Relaxed structures from a DFT study of Ga on W's site at the 1/2⟨111⟩ edge dislocation in W (Im-3m)

They can include metastable forms and reference structures, such as a clean host or a free molecule. Learned potentials proposed many of the starting structures, and made any amorphous part.

The defect in the dipole's cell (GaW608), relaxed in PBEsol with the first 431 atoms held:
609
Lattice="39.8148 0 0 0.4843 31.2347 -2.5757 0 0 7.7272" pbc="T T T"
W 19.298 15.622 -1.289
W 0.711 15.689 -1.291
W 3.355 15.82 -1.294
W 16.659 15.759 -1.286
W 6.01 15.929 -1.294
W 14.012 15.882 -1.284
W 8.679 15.984 -1.291
W 11.351 15.967 -1.287
W 0.592 20.234 -1.29
W 19.429 20.182 -1.291
W 3.272 20.339 -1.292
W 16.762 20.297 -1.286
W 5.967 20.417 -1.292
W 11.377 20.444 -1.288
W 14.076 20.389 -1.286
W 8.672 20.455 -1.29
W 3.152 24.807 -1.289
W 16.925 24.777 -1.291
W 5.909 24.88 -1.291
W 8.663 24.918 -1.29
W 11.415 24.911 -1.289
W 14.168 24.861 -1.289
W 19.92 29.047 -1.291
W 40.011 29.091 -1.287
W 3.028 29.21 -1.289
W 17.08 29.177 -1.29
W 5.849 29.31 -1.29
W 14.257 29.289 -1.29
W 8.653 29.368 -1.291
W 11.45 29.361 -1.29
W 5.374 9.097 -0.057
W 7.901 9.272 -0.063
W 0.574 0.068 -0.001
W 17.627 0.074 -0.002
W 3.426 0.197 -0.001
W 14.772 0.211 -0.003
W 6.273 0.311 -0.003
W 11.928 0.324 0
W 9.102 0.365 -0.002
W 26.237 4.12 -0.001
W 29.012 4.095 0
W 31.789 4.123 0.001
W 23.455 4.192 0
W 34.573 4.195 0
W 20.657 4.295 0.002
W 37.372 4.295 -0.003
W 0.37 4.408 -0.006
W 17.84 4.415 0.005
W 3.21 4.536 -0.01
W 14.991 4.553 0.006
W 6.105 4.687 -0.01
W 12.079 4.715 -0.001
W 9.093 4.819 0
W 23.569 8.638 -0.002
W 26.292 8.576 -0.002
W 29.019 8.553 -0.001
W 31.748 8.574 0.001
W 34.474 8.634 0.002
W 20.855 8.729 0.001
W 37.193 8.722 -0.002
W 18.154 8.838 0.008
W 39.901 8.827 -0.008
W 2.76 8.949 -0.023
W 15.489 8.968 0.026
W 10.375 9.293 0.041
W 29.024 13.022 -0.001
W 31.713 13.048 0.002
W 23.664 13.137 -0.005
W 26.338 13.055 -0.004
W 34.39 13.124 0.003
W 37.052 13.234 0.002
W 21.007 13.252 -0.003
W 18.364 13.384 -0.001
W 39.701 13.363 0
W 2.523 13.502 -0.004
W 15.731 13.528 0.002
W 5.157 13.643 -0.005
W 7.801 13.742 -0.004
W 13.098 13.666 0.002
W 10.452 13.753 0
W 18.472 17.949 0.001
W 39.592 17.923 -0.003
W 2.43 18.047 -0.005
W 5.097 18.148 -0.005
W 15.82 18.071 0.002
W 7.779 18.21 -0.003
W 10.468 18.217 0
W 13.151 18.166 0.002
W 18.644 22.481 -0.005
W 2.308 22.552 -0.002
W 5.031 22.632 -0.004
W 15.933 22.578 -0.001
W 7.758 22.681 -0.003
W 10.486 22.687 -0.001
W 13.212 22.651 0
W 18.875 26.91 -0.005
W 2.158 26.983 0
W 16.072 27.02 -0.002
W 4.952 27.076 -0.002
W 7.733 27.134 -0.003
W 10.508 27.145 -0.002
W 13.285 27.104 -0.001
W 38.972 31.217 -0.001
W 12.895 9.13 0.063
W 7.845 6.914 1.249
W 22.458 2.027 1.288
W 36.509 2.071 1.286
W 19.623 2.152 1.289
W 39.346 2.193 1.285
W 2.385 2.325 1.284
W 16.77 2.29 1.288
W 13.895 2.44 1.286
W 5.261 2.468 1.286
W 8.141 2.579 1.282
W 11.014 2.568 1.288
W 28.098 6.325 1.287
W 30.85 6.332 1.288
W 22.591 6.436 1.289
W 25.346 6.362 1.287
W 33.605 6.383 1.288
W 19.829 6.534 1.292
W 36.365 6.465 1.286
W 17.058 6.646 1.3
W 39.13 6.564 1.281
W 2.091 6.674 1.271
W 4.908 6.789 1.259
W 14.248 6.765 1.31
W 11.331 6.902 1.325
W 25.418 10.831 1.284
W 28.12 10.79 1.286
W 30.826 10.796 1.288
W 33.528 10.847 1.29
W 22.728 10.913 1.284
W 36.219 10.936 1.29
W 20.054 11.022 1.287
W 38.894 11.047 1.287
W 17.401 11.149 1.293
W 1.731 11.175 1.279
W 4.355 11.326 1.27
W 14.775 11.3 1.302
W 6.958 11.479 1.267
W 9.565 11.543 1.288
W 12.173 11.461 1.306
W 22.818 15.442 1.283
W 20.178 15.576 1.285
W 38.766 15.598 1.287
W 1.592 15.734 1.284
W 17.539 15.714 1.289
W 14.896 15.844 1.292
W 4.239 15.86 1.281
W 12.24 15.945 1.29
W 6.899 15.955 1.283
W 9.57 15.986 1.287
W 1.483 20.271 1.284
W 17.653 20.261 1.288
W 4.169 20.369 1.283
W 6.868 20.435 1.285
W 12.278 20.431 1.289
W 14.973 20.361 1.29
W 9.574 20.457 1.287
W 1.309 24.746 1.289
W 17.845 24.745 1.283
W 4.072 24.835 1.286
W 15.086 24.836 1.286
W 6.828 24.898 1.285
W 9.58 24.921 1.286
W 12.332 24.899 1.287
W 1.141 29.131 1.288
W 18.025 29.135 1.285
W 3.97 29.246 1.286
W 6.786 29.336 1.285
W 12.383 29.343 1.285
W 15.196 29.255 1.286
W 9.586 29.374 1.285
W 3.644 8.994 2.544
W 6.228 9.16 2.504
W 8.746 9.3 2.54
W 18.579 0.028 2.575
W 1.525 0.112 2.575
W 4.377 0.238 2.574
W 15.724 0.166 2.573
W 7.218 0.338 2.571
W 12.874 0.291 2.574
W 10.042 0.362 2.574
W 27.163 4.106 2.575
W 29.937 4.099 2.576
W 32.716 4.143 2.576
W 24.384 4.164 2.575
W 35.505 4.226 2.575
W 21.591 4.258 2.577
W 38.308 4.331 2.572
W 1.313 4.449 2.568
W 18.781 4.373 2.579
W 15.946 4.505 2.583
W 4.167 4.583 2.566
W 7.089 4.737 2.574
W 13.058 4.661 2.581
W 10.076 4.81 2.566
W 24.476 8.614 2.573
W 27.2 8.563 2.574
W 29.928 8.555 2.576
W 32.656 8.59 2.577
W 21.758 8.696 2.575
W 35.381 8.661 2.577
W 19.052 8.8 2.581
W 38.098 8.755 2.572
W 0.982 8.865 2.564
W 16.375 8.921 2.593
W 13.754 9.07 2.625
W 11.222 9.255 2.642
W 27.232 13.038 2.573
W 29.921 13.024 2.576
W 24.554 13.105 2.571
W 32.607 13.068 2.578
W 21.891 13.211 2.572
W 35.28 13.158 2.579
W 19.244 13.339 2.574
W 37.936 13.276 2.577
W 0.766 13.408 2.574
W 16.608 13.479 2.577
W 3.401 13.55 2.571
W 13.976 13.623 2.578
W 6.037 13.683 2.571
W 11.336 13.732 2.577
W 8.685 13.758 2.573
W 19.353 17.905 2.576
W 0.66 17.966 2.572
W 16.705 18.033 2.577
W 3.317 18.084 2.57
W 14.043 18.138 2.578
W 5.99 18.174 2.571
W 8.675 18.219 2.573
W 11.364 18.205 2.576
W 16.838 22.548 2.574
W 3.215 22.581 2.572
W 14.12 22.63 2.576
W 5.939 22.653 2.572
W 8.667 22.688 2.573
W 11.395 22.68 2.575
W 3.09 27.016 2.574
W 17.005 26.986 2.572
W 5.88 27.1 2.573
W 8.658 27.144 2.573
W 11.433 27.137 2.574
W 14.212 27.08 2.574
W 20.015 31.216 2.575
W 3.022 6.712 3.841
W 5.87 6.835 3.829
W 5.223 11.382 3.842
W 7.826 11.514 3.846
W 20.57 2.109 3.864
W 37.454 2.111 3.861
W 0.48 2.236 3.86
W 17.724 2.243 3.864
W 3.342 2.372 3.86
W 14.856 2.39 3.862
W 6.223 2.512 3.862
W 11.973 2.532 3.86
W 9.099 2.584 3.859
W 26.263 6.345 3.862
W 29.015 6.322 3.863
W 31.768 6.345 3.864
W 23.51 6.408 3.863
W 34.524 6.407 3.863
W 20.75 6.499 3.866
W 37.286 6.497 3.86
W 0.238 6.599 3.854
W 17.984 6.607 3.872
W 15.193 6.724 3.884
W 8.96 6.919 3.85
W 12.319 6.864 3.899
W 26.318 10.813 3.861
W 29.022 10.786 3.862
W 31.728 10.808 3.864
W 23.624 10.882 3.859
W 34.427 10.874 3.866
W 20.943 10.983 3.861
W 37.113 10.971 3.865
W 18.283 11.105 3.866
W 39.78 11.088 3.86
W 2.609 11.222 3.852
W 15.648 11.246 3.874
W 13.041 11.413 3.883
W 10.437 11.53 3.874
W 21.058 15.53 3.86
W 37.005 15.508 3.865
W 39.646 15.643 3.862
W 18.419 15.668 3.863
W 2.473 15.778 3.858
W 15.778 15.802 3.867
W 5.124 15.897 3.857
W 13.127 15.916 3.867
W 7.788 15.974 3.86
W 10.46 15.981 3.864
W 18.542 20.222 3.863
W 2.377 20.306 3.859
W 15.868 20.331 3.865
W 5.068 20.395 3.859
W 7.77 20.447 3.861
W 13.178 20.412 3.865
W 10.476 20.453 3.863
W 18.767 24.71 3.857
W 2.231 24.778 3.863
W 16.005 24.808 3.861
W 4.99 24.859 3.861
W 7.746 24.911 3.861
W 10.498 24.919 3.862
W 13.25 24.882 3.862
W 18.971 29.092 3.86
W 2.086 29.171 3.863
W 16.137 29.217 3.861
W 4.91 29.28 3.861
W 13.319 29.319 3.861
W 7.72 29.356 3.861
W 10.518 29.371 3.861
W 16.676 0.12 5.149
W 5.325 0.277 5.149
W 13.822 0.253 5.149
W 8.161 0.356 5.148
W 36.438 4.259 5.149
W 39.246 4.369 5.146
W 2.259 4.491 5.142
W 5.133 4.634 5.141
W 11.078 4.768 5.137
W 25.384 8.593 5.149
W 39.001 8.79 5.146
W 1.873 8.905 5.135
W 4.513 9.043 5.108
W 7.064 9.223 5.073
W 28.128 13.027 5.149
W 25.445 13.078 5.147
W 22.777 13.173 5.147
W 20.125 13.295 5.148
W 1.645 13.455 5.149
W 4.278 13.598 5.146
W 6.918 13.717 5.147
W 38.711 17.879 5.149
W 1.544 18.008 5.147
W 4.206 18.118 5.146
W 6.884 18.195 5.147
W 17.742 22.515 5.148
W 4.122 22.608 5.147
W 6.848 22.669 5.148
W 17.939 26.949 5.147
W 6.806 27.119 5.148
W 9.583 27.148 5.149
W 15.141 27.052 5.149
W 39.438 0.025 5.15
W 2.475 0.155 5.151
W 10.984 0.347 5.151
W 25.311 4.14 5.151
W 28.088 4.098 5.151
W 30.863 4.108 5.152
W 22.524 4.224 5.152
W 33.644 4.167 5.151
W 19.72 4.334 5.154
W 16.896 4.459 5.158
W 14.028 4.606 5.156
W 8.095 4.783 5.159
W 28.11 8.556 5.15
W 30.838 8.562 5.152
W 33.565 8.611 5.153
W 22.663 8.666 5.15
W 36.287 8.69 5.151
W 19.952 8.763 5.154
W 17.263 8.878 5.163
W 14.616 9.017 5.187
W 12.057 9.2 5.225
W 9.556 9.3 5.156
W 30.817 13.033 5.152
W 33.499 13.094 5.154
W 36.167 13.195 5.154
W 38.819 13.319 5.152
W 17.486 13.431 5.151
W 14.854 13.577 5.154
W 12.218 13.703 5.154
W 9.568 13.762 5.15
W 20.233 17.86 5.15
W 17.589 17.992 5.153
W 14.932 18.106 5.154
W 9.572 18.221 5.15
W 12.259 18.189 5.153
W 1.403 22.52 5.151
W 15.027 22.606 5.151
W 9.577 22.69 5.15
W 12.304 22.668 5.151
W 1.223 26.947 5.152
W 4.022 27.047 5.15
W 12.358 27.123 5.15
W 20.968 31.17 5.151
W 35.567 2.032 6.438
W 21.515 2.067 6.44
W 18.675 2.197 6.44
W 38.399 2.151 6.436
W 1.431 2.28 6.436
W 15.814 2.339 6.439
W 4.301 2.42 6.437
W 12.933 2.49 6.436
W 7.182 2.55 6.436
W 10.057 2.582 6.439
W 27.181 6.332 6.438
W 29.933 6.325 6.439
W 24.428 6.383 6.439
W 32.686 6.362 6.44
W 35.444 6.435 6.438
W 21.671 6.467 6.441
W 38.208 6.53 6.435
W 1.163 6.636 6.426
W 18.907 6.569 6.446
W 3.961 6.749 6.413
W 6.849 6.882 6.393
W 27.219 10.799 6.437
W 29.924 10.788 6.439
W 32.629 10.825 6.441
W 21.835 10.947 6.436
W 24.52 10.855 6.435
W 35.324 10.903 6.442
W 38.005 11.008 6.439
W 0.849 11.131 6.433
W 19.167 11.063 6.44
W 16.523 11.196 6.447
W 3.483 11.273 6.424
W 6.089 11.435 6.417
W 8.694 11.537 6.429
W 21.938 15.485 6.435
W 37.886 15.553 6.44
W 16.128 6.685 6.456
W 13.293 6.811 6.466
W 10.273 6.922 6.451
W 13.906 11.357 6.457
W 11.304 11.501 6.455
W 29.903 19.716 -1.279
W 27.303 19.762 -1.3
W 32.511 19.806 -1.268
W 24.695 19.892 -1.305
W 22.074 20.047 -1.296
W 35.12 19.963 -1.276
W 37.751 20.109 -1.285
W 28.209 24.294 -1.313
W 25.275 24.435 -1.316
W 34.642 24.488 -1.273
W 22.456 24.558 -1.303
W 37.436 24.605 -1.277
W 0.389 24.713 -1.286
W 19.686 24.674 -1.296
W 28.529 28.651 -1.295
W 31.408 28.676 -1.286
W 25.658 28.755 -1.287
W 34.29 28.817 -1.289
W 22.774 28.91 -1.29
W 37.162 28.962 -1.287
W 31.767 24.35 -1.248
W 26.546 22.059 -0.059
W 26.383 17.547 -0.004
W 29.03 17.491 0
W 31.679 17.527 0.003
W 34.318 17.64 0.002
W 23.744 17.668 -0.004
W 21.112 17.813 -0.002
W 36.953 17.783 0
W 29.056 22.009 0.011
W 23.978 22.225 -0.03
W 34.106 22.185 0.035
W 36.733 22.333 0.013
W 21.331 22.365 -0.011
W 39.414 22.451 0.003
W 27.486 26.474 0.016
W 30.514 26.469 -0.037
W 24.547 26.648 -0.009
W 33.467 26.602 0.007
W 36.337 26.749 0.005
W 21.694 26.786 -0.007
W 39.165 26.874 0.002
W 27.61 30.893 -0.002
W 30.432 30.876 0.001
W 24.769 30.994 0.001
W 33.264 30.958 -0.001
W 21.918 31.126 0.001
W 36.117 31.086 -0.003
W 31.565 21.998 0.058
W 25.278 1.924 1.287
W 28.079 1.87 1.289
W 30.874 1.884 1.288
W 33.684 1.96 1.288
W 25.471 15.33 1.283
W 28.136 15.266 1.285
W 30.807 15.271 1.29
W 33.471 15.345 1.292
W 36.123 15.463 1.291
W 28.169 19.735 1.272
W 30.774 19.742 1.307
W 25.56 19.832 1.268
W 33.384 19.847 1.307
W 22.95 19.997 1.276
W 35.995 20.012 1.297
W 20.314 20.138 1.284
W 38.635 20.152 1.289
Ga 29.519 24.344 1.279
W 26.207 24.377 1.26
W 32.767 24.386 1.315
W 23.394 24.519 1.268
W 35.574 24.528 1.305
W 20.607 24.636 1.279
W 38.361 24.643 1.294
W 29.49 28.646 1.288
W 26.608 28.719 1.284
W 32.373 28.725 1.291
W 23.731 28.861 1.286
W 35.251 28.867 1.288
W 20.868 29.002 1.286
W 38.114 29.005 1.288
W 27.376 21.985 2.523
W 24.841 22.171 2.538
W 27.264 17.518 2.573
W 29.913 17.492 2.576
W 24.624 17.624 2.572
W 32.56 17.559 2.579
W 35.199 17.686 2.578
W 21.99 17.764 2.573
W 37.832 17.831 2.575
W 29.882 22.013 2.579
W 32.398 22.073 2.635
W 34.972 22.238 2.603
W 22.22 22.321 2.56
W 19.543 22.442 2.57
W 37.624 22.376 2.584
W 0.501 22.486 2.577
W 28.466 26.459 2.608
W 31.491 26.478 2.56
W 25.51 26.593 2.568
W 22.64 26.742 2.568
W 34.43 26.656 2.583
W 37.282 26.792 2.58
W 19.811 26.872 2.57
W 40.102 26.911 2.577
W 28.552 30.874 2.574
W 31.374 30.896 2.577
W 25.721 30.953 2.576
W 34.216 30.999 2.575
W 22.869 31.081 2.577
W 37.069 31.129 2.573
W 26.432 19.792 3.844
W 27.207 24.341 3.825
W 24.327 24.479 3.847
W 21.531 24.598 3.849
W 26.212 1.9 3.864
W 29.01 1.867 3.864
W 31.808 1.904 3.863
W 23.4 1.991 3.863
W 34.622 1.994 3.864
W 26.359 15.303 3.858
W 29.027 15.261 3.862
W 31.697 15.288 3.866
W 23.702 15.402 3.858
W 34.357 15.381 3.869
W 29.04 19.713 3.857
W 31.64 19.772 3.877
W 23.824 19.946 3.851
W 34.249 19.908 3.88
W 21.196 20.093 3.858
W 36.872 20.062 3.869
W 39.52 20.194 3.862
W 30.773 24.296 3.891
W 33.696 24.444 3.891
W 36.511 24.566 3.876
W 39.282 24.678 3.868
W 27.574 28.668 3.86
W 30.452 28.653 3.87
W 24.692 28.81 3.863
W 33.323 28.761 3.861
W 36.208 28.916 3.864
W 21.821 28.957 3.861
W 39.062 29.049 3.865
W 28.146 17.5 5.149
W 25.503 17.584 5.149
W 22.868 17.718 5.148
W 28.228 21.955 5.103
W 25.704 22.117 5.103
W 23.104 22.276 5.13
W 20.44 22.404 5.143
W 23.591 26.697 5.144
W 20.751 26.83 5.145
W 35.166 31.041 5.149
W 38.021 31.173 5.15
W 30.797 17.506 5.154
W 33.44 17.599 5.153
W 36.075 17.736 5.154
W 30.713 21.964 5.209
W 33.24 22.133 5.197
W 35.847 22.289 5.169
W 38.516 22.414 5.157
W 29.489 26.392 5.15
W 26.489 26.531 5.151
W 32.489 26.539 5.151
W 35.385 26.704 5.157
W 38.225 26.834 5.155
W 26.664 30.922 5.151
W 29.492 30.865 5.151
W 32.32 30.927 5.151
W 23.821 31.036 5.153
W 27.146 1.882 6.44
W 29.941 1.871 6.439
W 32.743 1.928 6.439
W 24.338 1.957 6.439
W 27.246 15.279 6.436
W 29.917 15.263 6.439
W 32.584 15.315 6.444
W 24.586 15.364 6.433
W 35.24 15.42 6.443
